Relaxed structures from a DFT study of atomic N adsorbed on diamond(100)-(2×1), with one H on each dimer atom

They can include metastable forms and reference structures, such as a clean host or a free molecule. Learned potentials proposed many of the starting structures, and made any amorphous part.

A slab (C128H32N, net moment 1 μB), relaxed in r2SCAN+rVV10 with the first 64 atoms held:
161
Lattice="10.0616 0 0 0 10.0616 0 0 0 25" pbc="T T F"
H 0 0.053 5.001
H 2.515 0.054 5
H 5.031 0.055 5
H 7.546 0.054 5
H 0 2.539 5.028
H 2.516 2.54 5.028
H 5.031 2.541 5.029
H 7.546 2.54 5.028
H 0 5.085 5
H 2.516 5.085 5
H 5.031 5.085 5.001
H 7.546 5.085 5
H 0 7.57 5.028
H 2.517 7.57 5.029
H 5.031 7.57 5.028
H 7.545 7.57 5.029
C 0 0.473 6.012
C 2.515 0.473 6.011
C 5.031 0.474 6.012
C 7.546 0.473 6.011
C 0 2.096 6.029
C 2.515 2.097 6.029
C 5.031 2.097 6.03
C 7.546 2.097 6.029
C 0 5.504 6.012
C 2.515 5.504 6.012
C 5.031 5.504 6.012
C 7.546 5.504 6.012
C 0 7.127 6.03
C 2.516 7.127 6.03
C 5.031 7.127 6.029
C 7.546 7.127 6.03
C 1.258 0.11 6.818
C 3.773 0.11 6.818
C 6.288 0.11 6.818
C 8.804 0.11 6.818
C 1.258 2.446 6.843
C 3.773 2.446 6.844
C 6.289 2.446 6.844
C 8.804 2.446 6.843
C 1.258 5.141 6.818
C 3.773 5.141 6.819
C 6.288 5.141 6.819
C 8.804 5.141 6.818
C 1.258 7.477 6.843
C 3.774 7.477 6.843
C 6.288 7.477 6.843
C 8.804 7.477 6.843
C 1.258 3.808 7.638
C 3.773 3.808 7.638
C 6.289 3.808 7.638
C 8.804 3.808 7.638
C 1.258 8.839 7.638
C 3.773 8.839 7.638
C 6.288 8.839 7.638
C 8.804 8.839 7.638
C 1.258 1.258 7.823
C 3.773 1.258 7.823
C 6.288 1.258 7.823
C 8.804 1.258 7.823
C 1.258 6.289 7.823
C 3.773 6.289 7.824
C 6.288 6.289 7.824
C 8.804 6.289 7.823
C 0 3.809 8.563
C 2.515 3.809 8.563
C 5.031 3.809 8.564
C 7.546 3.809 8.563
C 0 8.841 8.562
C 2.516 8.84 8.563
C 5.031 8.84 8.564
C 7.545 8.84 8.564
C 0 1.262 8.675
C 2.515 1.262 8.675
C 5.031 1.262 8.674
C 7.546 1.262 8.674
C 0 6.292 8.674
C 2.516 6.292 8.675
C 5.031 6.292 8.676
C 7.546 6.292 8.675
C 0 2.557 9.456
C 2.515 2.556 9.456
C 5.031 2.556 9.457
C 7.546 2.556 9.457
C 0 7.588 9.454
C 2.516 7.587 9.457
C 5.03 7.586 9.459
C 7.545 7.587 9.458
C 0 0.009 9.568
C 2.515 0.009 9.568
C 5.03 0.009 9.568
C 7.546 0.009 9.568
C 0 5.039 9.567
C 2.515 5.039 9.569
C 5.03 5.04 9.57
C 7.546 5.039 9.569
C 1.258 2.56 10.308
C 3.773 2.559 10.308
C 6.289 2.559 10.308
C 8.804 2.559 10.308
C 1.257 7.591 10.306
C 3.775 7.589 10.311
C 6.285 7.588 10.314
C 8.805 7.592 10.305
C 1.258 0.011 10.494
C 3.772 0.012 10.492
C 6.289 0.012 10.492
C 8.804 0.011 10.493
C 1.257 5.041 10.493
C 3.772 5.04 10.495
C 6.289 5.038 10.496
C 8.804 5.04 10.492
C 1.258 1.373 11.289
C 3.772 1.372 11.289
C 6.289 1.372 11.289
C 8.804 1.373 11.289
C 1.258 3.708 11.313
C 3.773 3.707 11.314
C 6.287 3.706 11.314
C 8.804 3.708 11.313
C 1.257 6.404 11.285
C 3.766 6.403 11.29
C 6.295 6.399 11.296
C 8.807 6.404 11.282
C 1.258 8.739 11.312
C 3.771 8.739 11.315
C 6.289 8.738 11.315
C 8.806 8.74 11.311
C 0 1.723 12.103
C 2.515 1.723 12.103
C 5.031 1.721 12.102
C 7.546 1.722 12.103
C 0 3.346 12.12
C 2.516 3.346 12.121
C 5.03 3.342 12.121
C 7.546 3.345 12.12
C 5.02 6.726 12.134
C 0.001 6.753 12.098
C 2.509 6.752 12.102
C 7.555 6.755 12.099
C 0.001 8.376 12.118
C 2.513 8.374 12.121
C 5.03 8.412 12.118
C 7.549 8.377 12.12
H 0 1.282 13.105
H 2.516 1.282 13.105
H 5.03 1.28 13.104
H 7.546 1.282 13.105
H 0.001 3.765 13.131
H 2.522 3.77 13.13
H 5.023 3.767 13.128
H 7.544 3.763 13.132
H 0.001 6.31 13.099
H 2.519 6.312 13.098
H 7.595 6.311 13.098
H 0.001 8.793 13.13
H 2.514 8.789 13.133
H 5.026 8.816 13.134
H 7.551 8.796 13.131
N 4.938 6.242 13.453
H 5.867 6.313 13.876

A slab (C128H32N, net moment 3 μB), relaxed in r2SCAN+rVV10 with the first 64 atoms held:
161
Lattice="10.0616 0 0 0 10.0616 0 0 0 25" pbc="T T F"
H 0 0.053 5.001
H 2.515 0.054 5
H 5.031 0.055 5
H 7.546 0.054 5
H 0 2.539 5.028
H 2.516 2.54 5.028
H 5.031 2.541 5.029
H 7.546 2.54 5.028
H 0 5.085 5
H 2.516 5.085 5
H 5.031 5.085 5.001
H 7.546 5.085 5
H 0 7.57 5.028
H 2.517 7.57 5.029
H 5.031 7.57 5.028
H 7.545 7.57 5.029
C 0 0.473 6.012
C 2.515 0.473 6.011
C 5.031 0.474 6.012
C 7.546 0.473 6.011
C 0 2.096 6.029
C 2.515 2.097 6.029
C 5.031 2.097 6.03
C 7.546 2.097 6.029
C 0 5.504 6.012
C 2.515 5.504 6.012
C 5.031 5.504 6.012
C 7.546 5.504 6.012
C 0 7.127 6.03
C 2.516 7.127 6.03
C 5.031 7.127 6.029
C 7.546 7.127 6.03
C 1.258 0.11 6.818
C 3.773 0.11 6.818
C 6.288 0.11 6.818
C 8.804 0.11 6.818
C 1.258 2.446 6.843
C 3.773 2.446 6.844
C 6.289 2.446 6.844
C 8.804 2.446 6.843
C 1.258 5.141 6.818
C 3.773 5.141 6.819
C 6.288 5.141 6.819
C 8.804 5.141 6.818
C 1.258 7.477 6.843
C 3.774 7.477 6.843
C 6.288 7.477 6.843
C 8.804 7.477 6.843
C 1.258 3.808 7.638
C 3.773 3.808 7.638
C 6.289 3.808 7.638
C 8.804 3.808 7.638
C 1.258 8.839 7.638
C 3.773 8.839 7.638
C 6.288 8.839 7.638
C 8.804 8.839 7.638
C 1.258 1.258 7.823
C 3.773 1.258 7.823
C 6.288 1.258 7.823
C 8.804 1.258 7.823
C 1.258 6.289 7.823
C 3.773 6.289 7.824
C 6.288 6.289 7.824
C 8.804 6.289 7.823
C 0 3.809 8.563
C 2.515 3.809 8.563
C 5.031 3.808 8.563
C 7.546 3.809 8.563
C 0 8.839 8.563
C 2.515 8.839 8.563
C 5.031 8.839 8.563
C 7.546 8.839 8.563
C 0 1.261 8.675
C 2.515 1.261 8.675
C 5.031 1.261 8.675
C 7.546 1.261 8.675
C 0 6.292 8.675
C 2.515 6.292 8.675
C 5.031 6.292 8.675
C 7.546 6.292 8.675
C 0 2.556 9.457
C 2.515 2.556 9.457
C 5.031 2.556 9.457
C 7.546 2.556 9.456
C 0 7.587 9.457
C 2.515 7.587 9.457
C 5.031 7.587 9.457
C 7.546 7.587 9.457
C 0 0.008 9.569
C 2.515 0.008 9.569
C 5.031 0.008 9.569
C 7.546 0.008 9.569
C 0 5.039 9.569
C 2.515 5.039 9.569
C 5.031 5.039 9.569
C 7.546 5.039 9.569
C 1.258 2.558 10.308
C 3.773 2.558 10.308
C 6.288 2.558 10.308
C 8.804 2.558 10.308
C 1.258 7.589 10.308
C 3.773 7.589 10.308
C 6.288 7.589 10.308
C 8.804 7.589 10.308
C 1.258 0.009 10.494
C 3.773 0.009 10.494
C 6.288 0.009 10.494
C 8.804 0.009 10.494
C 1.258 5.04 10.494
C 3.773 5.04 10.494
C 6.289 5.04 10.494
C 8.804 5.04 10.494
C 1.258 1.371 11.289
C 3.773 1.371 11.289
C 6.289 1.371 11.289
C 8.804 1.371 11.289
C 1.258 3.707 11.313
C 3.773 3.707 11.313
C 6.289 3.707 11.313
C 8.804 3.707 11.313
C 1.258 6.402 11.289
C 3.773 6.402 11.289
C 6.289 6.402 11.289
C 8.804 6.402 11.289
C 1.258 8.738 11.313
C 3.773 8.738 11.313
C 6.288 8.738 11.313
C 8.804 8.738 11.313
C 0 1.721 12.102
C 2.515 1.721 12.102
C 5.031 1.721 12.102
C 7.546 1.721 12.102
C 0 3.344 12.119
C 2.515 3.344 12.12
C 5.031 3.344 12.119
C 7.546 3.344 12.118
C 0 6.752 12.102
C 2.515 6.752 12.103
C 5.031 6.752 12.102
C 7.546 6.752 12.101
C 0 8.375 12.12
C 2.515 8.375 12.12
C 5.031 8.375 12.12
C 7.546 8.375 12.119
H 0 1.281 13.105
H 2.515 1.281 13.105
H 5.031 1.281 13.105
H 7.546 1.281 13.105
H -0.001 3.764 13.131
H 2.516 3.764 13.131
H 5.032 3.764 13.13
H 7.546 3.764 13.13
H -0.001 6.311 13.105
H 2.516 6.311 13.105
H 5.032 6.311 13.104
H 7.546 6.311 13.104
H 0 8.794 13.131
H 2.515 8.794 13.131
H 5.031 8.794 13.131
H 7.546 8.793 13.131
N 6.324 5.064 15.1

A slab (C128H32N, net moment 3 μB), relaxed in r2SCAN+rVV10 with the first 64 atoms held:
161
Lattice="10.0616 0 0 0 10.0616 0 0 0 25" pbc="T T F"
H 0 0.053 5.001
H 2.515 0.054 5
H 5.031 0.055 5
H 7.546 0.054 5
H 0 2.539 5.028
H 2.516 2.54 5.028
H 5.031 2.541 5.029
H 7.546 2.54 5.028
H 0 5.085 5
H 2.516 5.085 5
H 5.031 5.085 5.001
H 7.546 5.085 5
H 0 7.57 5.028
H 2.517 7.57 5.029
H 5.031 7.57 5.028
H 7.545 7.57 5.029
C 0 0.473 6.012
C 2.515 0.473 6.011
C 5.031 0.474 6.012
C 7.546 0.473 6.011
C 0 2.096 6.029
C 2.515 2.097 6.029
C 5.031 2.097 6.03
C 7.546 2.097 6.029
C 0 5.504 6.012
C 2.515 5.504 6.012
C 5.031 5.504 6.012
C 7.546 5.504 6.012
C 0 7.127 6.03
C 2.516 7.127 6.03
C 5.031 7.127 6.029
C 7.546 7.127 6.03
C 1.258 0.11 6.818
C 3.773 0.11 6.818
C 6.288 0.11 6.818
C 8.804 0.11 6.818
C 1.258 2.446 6.843
C 3.773 2.446 6.844
C 6.289 2.446 6.844
C 8.804 2.446 6.843
C 1.258 5.141 6.818
C 3.773 5.141 6.819
C 6.288 5.141 6.819
C 8.804 5.141 6.818
C 1.258 7.477 6.843
C 3.774 7.477 6.843
C 6.288 7.477 6.843
C 8.804 7.477 6.843
C 1.258 3.808 7.638
C 3.773 3.808 7.638
C 6.289 3.808 7.638
C 8.804 3.808 7.638
C 1.258 8.839 7.638
C 3.773 8.839 7.638
C 6.288 8.839 7.638
C 8.804 8.839 7.638
C 1.258 1.258 7.823
C 3.773 1.258 7.823
C 6.288 1.258 7.823
C 8.804 1.258 7.823
C 1.258 6.289 7.823
C 3.773 6.289 7.824
C 6.288 6.289 7.824
C 8.804 6.289 7.823
C 0 3.809 8.563
C 2.515 3.809 8.563
C 5.031 3.808 8.563
C 7.546 3.809 8.563
C 0 8.839 8.563
C 2.515 8.839 8.563
C 5.031 8.839 8.563
C 7.546 8.839 8.563
C 0 1.261 8.675
C 2.515 1.261 8.675
C 5.031 1.261 8.675
C 7.546 1.261 8.675
C 0 6.292 8.675
C 2.515 6.292 8.675
C 5.031 6.292 8.675
C 7.546 6.292 8.675
C 0 2.556 9.457
C 2.515 2.556 9.457
C 5.031 2.556 9.457
C 7.546 2.556 9.457
C 0 7.587 9.456
C 2.515 7.587 9.457
C 5.031 7.587 9.457
C 7.546 7.587 9.457
C 0 0.008 9.569
C 2.515 0.008 9.569
C 5.031 0.008 9.569
C 7.546 0.008 9.569
C 0 5.039 9.569
C 2.515 5.039 9.569
C 5.031 5.039 9.569
C 7.546 5.039 9.569
C 1.258 2.558 10.308
C 3.773 2.558 10.308
C 6.288 2.558 10.308
C 8.804 2.558 10.308
C 1.258 7.589 10.308
C 3.773 7.589 10.308
C 6.288 7.589 10.308
C 8.804 7.589 10.308
C 1.258 0.009 10.494
C 3.773 0.009 10.494
C 6.288 0.009 10.494
C 8.804 0.009 10.494
C 1.258 5.04 10.494
C 3.773 5.04 10.494
C 6.288 5.04 10.494
C 8.804 5.04 10.494
C 1.258 1.371 11.289
C 3.773 1.371 11.289
C 6.288 1.371 11.289
C 8.804 1.371 11.289
C 1.258 3.707 11.313
C 3.773 3.707 11.313
C 6.288 3.707 11.313
C 8.804 3.707 11.313
C 1.258 6.402 11.289
C 3.773 6.402 11.289
C 6.289 6.402 11.289
C 8.804 6.402 11.289
C 1.258 8.738 11.313
C 3.773 8.738 11.313
C 6.289 8.738 11.313
C 8.804 8.738 11.313
C 0 1.721 12.102
C 2.515 1.721 12.103
C 5.031 1.721 12.103
C 7.546 1.721 12.102
C 0 3.344 12.119
C 2.515 3.344 12.12
C 5.031 3.344 12.12
C 7.546 3.344 12.119
C 0 6.752 12.102
C 2.515 6.753 12.102
C 5.031 6.753 12.102
C 7.546 6.752 12.102
C 0 8.375 12.119
C 2.515 8.375 12.119
C 5.031 8.375 12.119
C 7.546 8.375 12.119
H 0 1.28 13.105
H 2.515 1.28 13.105
H 5.031 1.28 13.105
H 7.546 1.28 13.105
H 0 3.764 13.131
H 2.515 3.764 13.131
H 5.031 3.764 13.131
H 7.546 3.764 13.131
H 0 6.312 13.105
H 2.516 6.311 13.104
H 5.03 6.311 13.104
H 7.546 6.312 13.105
H 0 8.794 13.131
H 2.515 8.795 13.13
H 5.031 8.795 13.13
H 7.546 8.794 13.131
N 3.763 7.577 15.235
